Relaxed point defects in Zr3Sn7O20 (P2/m)

Each is one defect in a periodic cell, named by the atoms that it adds and removes. Nearby atoms may have rearranged, and its site needn't be the most stable one. Unless it was free, the lattice is the bulk crystal's, which may come from another functional.

Sn in place of one O atom (O119Sn43Zr18, charge +4), loosely relaxed in r2SCAN:
180
Lattice="-0.0108 0 -9.6037 0 -9.6353 0 -24.0119 0 -0.1109" pbc="T T T"
Zr -19.188 -6.41 -9.658
Zr -19.185 -3.229 -9.662
Sn -14.348 -6.422 -9.635
Sn -14.348 -3.214 -9.634
Sn -14.355 -0.001 -9.625
Zr -0.823 -9.63 -9.515
Sn -21.891 -0.001 -9.41
O -20.202 -8.182 -8.794
O -20.205 -1.454 -8.794
O -5.734 -8.067 -8.662
O -15.306 -8.025 -8.708
O -10.568 -8.028 -8.723
O -20.144 -4.817 -8.734
O -15.331 -4.819 -8.731
O -10.561 -4.817 -8.717
O -5.801 -4.814 -8.693
O -0.893 -4.817 -8.656
O -15.307 -1.612 -8.708
O -10.568 -1.605 -8.723
O -5.733 -1.563 -8.662
O -0.934 -7.91 -8.538
O -0.928 -1.715 -8.538
O -2.991 -9.632 -8.443
O -8.19 -9.634 -8.239
O -22.459 -6.471 -8.216
O -17.732 -6.453 -8.157
O -12.932 -6.422 -8.172
O -8.184 -6.428 -8.243
O -3.352 -6.423 -8.184
O -22.459 -3.165 -8.216
O -17.731 -3.185 -8.159
O -12.932 -3.213 -8.171
O -8.184 -3.204 -8.242
O -3.348 -3.206 -8.187
O -12.934 0 -8.167
O -17.63 -0.001 -8.132
Sn -11.998 -8.027 -7.251
Sn -7.316 -8.03 -7.283
Sn -21.61 -4.819 -7.291
Sn -16.743 -4.818 -7.262
Sn -7.326 -4.815 -7.278
Sn -2.465 -4.815 -7.254
Sn -11.998 -1.607 -7.251
Sn -7.315 -1.602 -7.283
Sn -16.675 -8.007 -7.202
Sn -2.499 -7.989 -7.163
Sn -11.997 -4.817 -7.249
Sn -16.676 -1.63 -7.202
Sn -2.497 -1.639 -7.164
Sn -21.484 -7.928 -7.086
Sn -21.48 -1.712 -7.086
O -6.376 -6.422 -6.352
O -6.376 -3.208 -6.352
O -6.405 -9.633 -6.329
O -1.524 -9.632 -6.295
O -15.839 -6.398 -6.28
O -11.098 -6.424 -6.318
O -20.595 -6.342 -6.301
O -20.598 -3.297 -6.298
O -15.839 -3.238 -6.281
O -11.098 -3.21 -6.318
O -1.542 -3.233 -6.25
O -20.679 -0.002 -6.322
O -15.835 -0.001 -6.266
O -11.106 0.001 -6.313
O -1.543 -6.396 -6.249
O -23.072 -8.043 -5.853
O -23.081 -4.817 -5.862
O -23.073 -1.589 -5.856
O -3.975 -8.063 -5.81
O -18.224 -8.034 -5.807
O -13.47 -8.02 -5.801
O -8.735 -8.025 -5.8
O -18.199 -4.818 -5.782
O -13.455 -4.818 -5.787
O -8.737 -4.816 -5.797
O -3.95 -4.815 -5.829
O -18.226 -1.607 -5.807
O -13.47 -1.615 -5.801
O -8.735 -1.607 -5.8
O -3.974 -1.567 -5.811
Sn -9.65 -9.634 -4.862
Sn -9.657 -6.422 -4.857
Zr -4.925 -6.4 -4.88
Sn -9.657 -3.21 -4.858
Zr -4.924 -3.229 -4.881
Sn -14.32 0 -4.862
Zr -5.003 -9.632 -4.823
Zr -0.076 -9.634 -4.798
Zr -19.062 -6.41 -4.805
Sn -14.342 -6.414 -4.846
Zr -0.069 -6.404 -4.806
Zr -19.065 -3.229 -4.801
Sn -14.342 -3.221 -4.846
Zr -0.066 -3.229 -4.808
Zr -19.062 -0.002 -4.818
O -20.115 -8.038 -3.936
O -15.283 -8.039 -3.929
O -10.557 -8.032 -3.916
O -5.8 -7.992 -3.87
O -0.978 -8.027 -3.879
O -20.077 -4.821 -3.869
O -15.289 -4.818 -3.909
O -10.568 -4.816 -3.922
O -5.821 -4.814 -3.905
O -20.116 -1.599 -3.934
O -15.283 -1.598 -3.929
O -10.557 -1.601 -3.916
O -5.801 -1.638 -3.871
O -0.976 -1.606 -3.88
O -0.932 -4.816 -3.826
O -8.165 -9.633 -3.427
O -3.402 -9.634 -3.438
O -22.57 -6.409 -3.407
O -12.932 -6.426 -3.369
O -8.198 -6.417 -3.407
O -3.353 -6.356 -3.418
O -3.354 -3.274 -3.417
O -22.569 -3.229 -3.409
O -12.932 -3.209 -3.37
O -8.199 -3.214 -3.407
O -22.527 -0.001 -3.438
O -12.93 0 -3.375
O -17.63 -6.424 -3.344
O -17.632 -3.215 -3.342
O -17.661 -0.001 -3.321
Sn -21.628 -8.003 -2.58
Sn -21.629 -1.635 -2.577
Sn -12.003 -8.03 -2.45
Sn -7.318 -8.017 -2.459
Sn -2.55 -7.984 -2.541
Sn -21.574 -4.819 -2.483
Sn -7.309 -4.815 -2.456
Sn -12.003 -1.604 -2.45
Sn -7.318 -1.614 -2.458
Sn -2.549 -1.648 -2.54
Sn -16.649 -8.016 -2.444
Sn -16.679 -4.819 -2.409
Sn -12.003 -4.817 -2.45
Sn -2.426 -4.815 -2.384
Sn -16.649 -1.621 -2.443
O -1.612 -9.634 -1.637
O -20.703 -9.634 -1.479
O -6.343 -9.633 -1.543
O -20.725 -6.47 -1.517
O -1.454 -6.475 -1.496
O -15.817 -6.42 -1.468
O -11.107 -6.425 -1.513
O -6.365 -6.42 -1.515
O -20.719 -3.17 -1.522
O -15.818 -3.216 -1.467
O -11.107 -3.208 -1.513
O -6.364 -3.21 -1.515
O -1.452 -3.155 -1.496
O -11.107 0.001 -1.513
O -15.923 -0.001 -1.388
O -18.207 -7.962 -1.039
O -13.486 -8.038 -0.997
O -8.734 -8.032 -0.993
O -3.911 -8.007 -1.027
O -23.029 -4.816 -1.023
O -18.269 -4.82 -1.008
O -13.459 -4.818 -0.978
O -8.74 -4.816 -0.994
O -3.876 -4.815 -0.956
O -18.208 -1.673 -1.04
O -13.486 -1.598 -0.998
O -8.734 -1.599 -0.993
O -3.911 -1.622 -1.027
O -23.062 -8.228 -0.924
O -23.052 -1.412 -0.926
Sn -9.661 -9.634 -0.06
Zr -4.885 -9.632 -0.116
Zr -23.98 -6.416 -0.13
Sn -9.657 -6.422 -0.063
Zr -23.982 -3.216 -0.126
Sn -9.657 -3.211 -0.063
Zr -18.771 -0.001 -0.118
Zr -4.897 -6.418 -0.039
Zr -4.896 -3.211 -0.04

Sn in place of one O atom (O119Sn43Zr18, charge +3, atomic moments summing to 0.8 μB), relaxed in r2SCAN:
180
Lattice="-0.0108 0 -9.6037 0 -9.6353 0 -24.0119 0 -0.1109" pbc="T T T"
Zr -19.242 -6.412 -9.687
Zr -19.243 -3.224 -9.686
Zr -19.252 0 -9.669
Sn -14.4 -6.405 -9.618
Sn -9.599 -6.408 -9.645
Zr -0.045 -6.423 -9.597
Sn -14.401 -3.232 -9.621
Sn -9.6 -3.227 -9.644
Zr -0.045 -3.213 -9.597
Zr -0.045 0 -9.597
O -10.616 -8.048 -8.758
O -10.615 -1.588 -8.758
O -20.11 -8.023 -8.694
O -5.789 -8.034 -8.706
O -20.143 -4.818 -8.723
O -15.285 -4.819 -8.668
O -10.591 -4.819 -8.735
O -5.795 -4.817 -8.707
O -20.11 -1.612 -8.694
O -5.788 -1.601 -8.706
O -15.29 -8.001 -8.606
O -0.962 -8.03 -8.641
O -0.964 -4.818 -8.642
O -15.293 -1.638 -8.607
O -0.962 -1.605 -8.641
O -22.52 0 -8.256
O -22.529 -6.423 -8.246
O -17.693 -6.382 -8.202
O -8.211 -6.431 -8.166
O -3.355 -6.424 -8.156
O -17.694 -3.255 -8.202
O -22.529 -3.213 -8.246
O -8.21 -3.205 -8.166
O -3.355 -3.211 -8.156
O -17.683 -0.001 -8.161
O -8.209 0 -8.166
O -3.353 0 -8.156
O -12.933 -6.467 -8.12
O -12.935 -3.172 -8.126
Sn -14.197 -0.004 -7.956
Sn -21.642 -8.027 -7.301
Sn -16.895 -7.973 -7.254
Sn -7.223 -8.027 -7.267
Sn -21.637 -4.818 -7.295
Sn -12.022 -4.816 -7.262
Sn -7.233 -4.817 -7.265
Sn -16.896 -1.664 -7.254
Sn -21.642 -1.609 -7.301
Sn -7.223 -1.608 -7.267
Sn -2.433 -8.029 -7.207
Sn -16.771 -4.818 -7.217
Sn -2.436 -4.817 -7.207
Sn -2.433 -1.606 -7.208
Sn -11.831 -7.939 -7.135
Sn -11.841 -1.691 -7.14
O -20.686 -6.426 -6.353
O -20.686 -3.21 -6.353
O -20.703 0 -6.355
O -15.672 -0.002 -6.443
O -11.034 -9.634 -6.345
O -15.855 -6.439 -6.281
O -6.341 -6.424 -6.325
O -1.521 -6.423 -6.264
O -11.034 -6.346 -6.273
O -11.038 -3.282 -6.276
O -15.856 -3.198 -6.28
O -6.34 -3.211 -6.325
O -1.521 -3.211 -6.264
O -6.37 0 -6.301
O -1.517 0 -6.266
O -23.087 -8.028 -5.857
O -23.085 -4.818 -5.852
O -23.087 -1.607 -5.857
O -13.442 -8.098 -5.771
O -18.245 -8.048 -5.773
O -8.71 -8.004 -5.822
O -3.923 -8.031 -5.788
O -18.258 -4.818 -5.811
O -13.48 -4.818 -5.801
O -8.654 -4.817 -5.772
O -3.92 -4.818 -5.783
O -18.246 -1.588 -5.773
O -8.708 -1.63 -5.821
O -3.922 -1.604 -5.788
O -13.442 -1.545 -5.757
Zr -19.242 -6.409 -4.875
Zr -19.242 -3.227 -4.874
Zr -19.296 0 -4.856
Sn -9.489 0 -4.888
Sn -14.389 -6.415 -4.846
Sn -9.548 -6.396 -4.833
Zr -4.838 -6.423 -4.83
Zr -0.027 -6.423 -4.8
Sn -14.39 -3.222 -4.842
Sn -9.551 -3.238 -4.836
Zr -4.838 -3.212 -4.83
Zr -0.027 -3.212 -4.8
Zr -4.832 0 -4.828
Zr -0.023 0 -4.802
Sn -14.412 -0.002 -4.727
O -10.55 -8.065 -4.03
O -10.551 -1.569 -4.029
O -20.122 -8.011 -3.889
O -15.313 -8.024 -3.893
O -5.796 -8.031 -3.889
O -20.144 -4.818 -3.914
O -15.257 -4.819 -3.864
O -10.528 -4.817 -3.924
O -5.8 -4.817 -3.889
O -20.122 -1.624 -3.888
O -15.316 -1.613 -3.89
O -5.796 -1.603 -3.889
O -0.946 -8.032 -3.846
O -0.95 -4.817 -3.848
O -0.946 -1.603 -3.846
O -22.528 -6.425 -3.436
O -17.678 -6.373 -3.407
O -12.864 -6.435 -3.449
O -3.351 -6.425 -3.366
O -17.679 -3.264 -3.406
O -22.528 -3.21 -3.436
O -12.867 -3.203 -3.442
O -3.351 -3.21 -3.365
O -22.504 0 -3.449
O -17.72 0 -3.435
O -8.184 0.001 -3.354
O -3.35 0 -3.363
O -8.185 -6.435 -3.344
O -8.186 -3.201 -3.345
O -13.093 -0.001 -3.087
Sn -21.641 -8.027 -2.479
Sn -16.892 -7.994 -2.502
Sn -11.807 -7.944 -2.492
Sn -21.645 -4.818 -2.485
Sn -12.007 -4.819 -2.474
Sn -11.808 -1.692 -2.491
Sn -21.641 -1.608 -2.479
Sn -16.893 -1.643 -2.501
Sn -7.221 -8.03 -2.426
Sn -2.423 -8.029 -2.422
Sn -16.739 -4.819 -2.409
Sn -7.228 -4.817 -2.427
Sn -2.427 -4.818 -2.422
Sn -7.222 -1.606 -2.427
Sn -2.423 -1.606 -2.422
O -10.983 -6.364 -1.56
O -10.984 -3.272 -1.558
O -15.957 0 -1.631
O -15.838 -6.468 -1.485
O -20.691 -6.42 -1.544
O -6.338 -6.427 -1.497
O -1.515 -6.423 -1.471
O -20.692 -3.215 -1.544
O -15.837 -3.169 -1.486
O -6.338 -3.207 -1.498
O -1.514 -3.212 -1.472
O -20.69 0 -1.535
O -11.089 0 -1.524
O -6.354 0 -1.486
O -1.513 0 -1.472
Sn -14.082 -9.633 -1.141
O -13.302 -7.801 -1.065
O -13.302 -1.832 -1.062
O -23.092 -8.03 -1.046
O -18.262 -8.035 -1.007
O -8.734 -8.028 -0.992
O -3.903 -8.029 -0.992
O -23.095 -4.818 -1.047
O -18.233 -4.818 -1.005
O -13.436 -4.819 -0.957
O -3.905 -4.818 -0.991
O -23.092 -1.605 -1.046
O -18.262 -1.601 -1.006
O -8.734 -1.608 -0.992
O -3.902 -1.607 -0.992
O -8.658 -4.817 -0.941
Zr -4.811 -6.422 -0.03
Zr -4.811 -3.212 -0.03
Sn -9.579 -0.001 -0.049
Zr -4.801 0 -0.033

Sn in place of one O atom (O119Sn43Zr18, charge +1, atomic moments summing to 0.8 μB), loosely relaxed in r2SCAN:
180
Lattice="-0.0108 0 -9.6037 0 -9.6353 0 -24.0119 0 -0.1109" pbc="T T T"
Zr -19.226 -6.415 -9.668
Zr -19.226 -3.22 -9.669
Zr -19.226 0 -9.653
Sn -14.398 -6.397 -9.626
Sn -9.601 -6.414 -9.644
Zr -0.04 -6.422 -9.596
Sn -14.399 -3.237 -9.623
Sn -9.602 -3.222 -9.644
Zr -0.04 -3.213 -9.597
Zr -0.043 0 -9.594
O -10.578 -8.039 -8.761
O -10.578 -1.596 -8.756
O -20.133 -8.028 -8.7
O -5.781 -8.033 -8.707
O -20.162 -4.818 -8.726
O -15.326 -4.818 -8.688
O -10.554 -4.817 -8.728
O -5.785 -4.818 -8.709
O -20.133 -1.607 -8.7
O -5.781 -1.602 -8.708
O -0.969 -8.028 -8.647
O -15.292 -7.933 -8.551
O -0.969 -4.817 -8.647
O -0.969 -1.606 -8.647
O -15.297 -1.708 -8.549
O -22.543 -6.422 -8.235
O -17.725 -6.39 -8.173
O -12.929 -6.406 -8.164
O -8.181 -6.431 -8.179
O -3.356 -6.424 -8.154
O -22.543 -3.213 -8.235
O -17.73 -3.247 -8.171
O -12.923 -3.219 -8.161
O -8.183 -3.206 -8.179
O -3.356 -3.212 -8.154
O -22.541 0 -8.241
O -8.185 -0.001 -8.179
O -3.355 0 -8.154
Sn -14.121 -9.632 -8.074
O -17.687 0.001 -8.15
Sn -21.64 -8.027 -7.297
Sn -7.229 -8.028 -7.269
Sn -21.633 -4.817 -7.289
Sn -12.013 -4.821 -7.256
Sn -7.237 -4.819 -7.27
Sn -21.64 -1.608 -7.297
Sn -7.228 -1.608 -7.27
Sn -16.858 -7.974 -7.233
Sn -11.926 -7.983 -7.174
Sn -2.435 -8.029 -7.209
Sn -16.767 -4.818 -7.217
Sn -2.436 -4.818 -7.208
Sn -16.859 -1.662 -7.235
Sn -11.908 -1.663 -7.166
Sn -2.435 -1.606 -7.209
O -15.647 -9.633 -6.463
O -20.693 -6.427 -6.353
O -20.694 -3.207 -6.353
O -20.713 0 -6.354
O -11.043 -6.392 -6.302
O -6.316 -6.423 -6.337
O -1.511 -6.423 -6.27
O -11.038 -3.255 -6.297
O -6.317 -3.214 -6.337
O -1.511 -3.212 -6.27
O -10.992 -0.007 -6.322
O -6.337 -0.001 -6.32
O -1.509 0 -6.271
O -15.893 -6.419 -6.231
O -15.896 -3.217 -6.231
O -23.089 -8.028 -5.851
O -23.09 -1.607 -5.851
O -18.252 -8.052 -5.775
O -8.662 -8.004 -5.797
O -3.907 -8.031 -5.779
O -23.084 -4.818 -5.845
O -18.281 -4.818 -5.813
O -13.501 -4.817 -5.806
O -8.652 -4.82 -5.787
O -3.903 -4.818 -5.774
O -18.252 -1.582 -5.775
O -8.662 -1.634 -5.798
O -3.907 -1.605 -5.779
O -13.43 -1.571 -5.661
O -13.425 -8.052 -5.631
Zr -19.226 -6.41 -4.874
Sn -9.574 -6.405 -4.857
Zr -19.226 -3.225 -4.874
Sn -9.568 -3.236 -4.853
Sn -9.503 -0.002 -4.899
Sn -14.388 -6.41 -4.821
Zr -4.845 -6.423 -4.833
Zr -0.023 -6.423 -4.795
Sn -14.388 -3.222 -4.826
Zr -4.845 -3.213 -4.833
Zr -0.022 -3.212 -4.795
Zr -19.286 0 -4.85
Zr -4.839 0 -4.831
Zr -0.019 0 -4.797
Sn -14.412 -9.631 -4.728
O -10.513 -8.064 -3.996
O -10.509 -1.577 -3.996
O -20.15 -8.008 -3.905
O -15.358 -8.021 -3.893
O -5.785 -8.031 -3.891
O -20.159 -4.817 -3.923
O -10.505 -4.819 -3.927
O -5.791 -4.818 -3.891
O -0.958 -4.817 -3.853
O -20.15 -1.626 -3.905
O -15.356 -1.61 -3.896
O -5.785 -1.605 -3.891
O -0.952 -8.032 -3.85
O -15.267 -4.816 -3.837
O -0.952 -1.603 -3.85
O -12.829 -6.398 -3.474
O -12.82 -3.234 -3.487
O -17.767 -9.633 -3.413
O -22.541 -6.424 -3.421
O -17.712 -6.376 -3.39
O -8.172 -6.432 -3.373
O -3.351 -6.425 -3.361
O -17.713 -3.26 -3.391
O -22.541 -3.211 -3.421
O -8.17 -3.205 -3.37
O -3.351 -3.211 -3.361
O -22.521 0 -3.431
O -8.162 -0.002 -3.377
O -3.349 0 -3.359
O -13.091 -0.001 -3.088
Sn -21.633 -8.028 -2.471
Sn -16.882 -7.998 -2.493
Sn -11.833 -7.937 -2.507
Sn -21.634 -4.817 -2.479
Sn -11.995 -4.816 -2.464
Sn -11.832 -1.698 -2.511
Sn -21.632 -1.607 -2.471
Sn -16.882 -1.637 -2.495
Sn -7.233 -8.029 -2.439
Sn -2.424 -8.029 -2.422
Sn -16.749 -4.817 -2.401
Sn -7.244 -4.819 -2.44
Sn -2.428 -4.818 -2.422
Sn -7.233 -1.607 -2.437
Sn -2.424 -1.606 -2.422
O -15.948 0.001 -1.655
O -10.961 -6.367 -1.57
O -10.962 -3.265 -1.569
O -15.886 -6.459 -1.466
O -20.693 -6.421 -1.538
O -6.32 -6.426 -1.517
O -1.505 -6.423 -1.477
O -20.693 -3.214 -1.538
O -15.886 -3.175 -1.467
O -6.321 -3.209 -1.516
O -1.505 -3.212 -1.477
O -20.688 0.001 -1.531
O -11.096 -0.002 -1.527
O -6.328 -0.001 -1.509
O -1.506 0 -1.476
O -13.364 -7.731 -1.179
O -13.372 -1.915 -1.196
Sn -14.064 -0.006 -1.087
O -23.091 -8.03 -1.04
O -18.274 -8.035 -1.003
O -8.701 -8.032 -0.99
O -3.89 -8.029 -0.985
O -23.092 -4.818 -1.042
O -18.259 -4.818 -1
O -13.46 -4.816 -0.987
O -3.893 -4.818 -0.983
O -23.091 -1.605 -1.04
O -18.274 -1.6 -1.003
O -8.703 -1.602 -0.987
O -3.89 -1.607 -0.985
O -8.64 -4.818 -0.94
Sn -9.592 -9.634 -0.05
Zr -4.822 -6.423 -0.035
Zr -4.822 -3.213 -0.035
Zr -4.814 0 -0.039
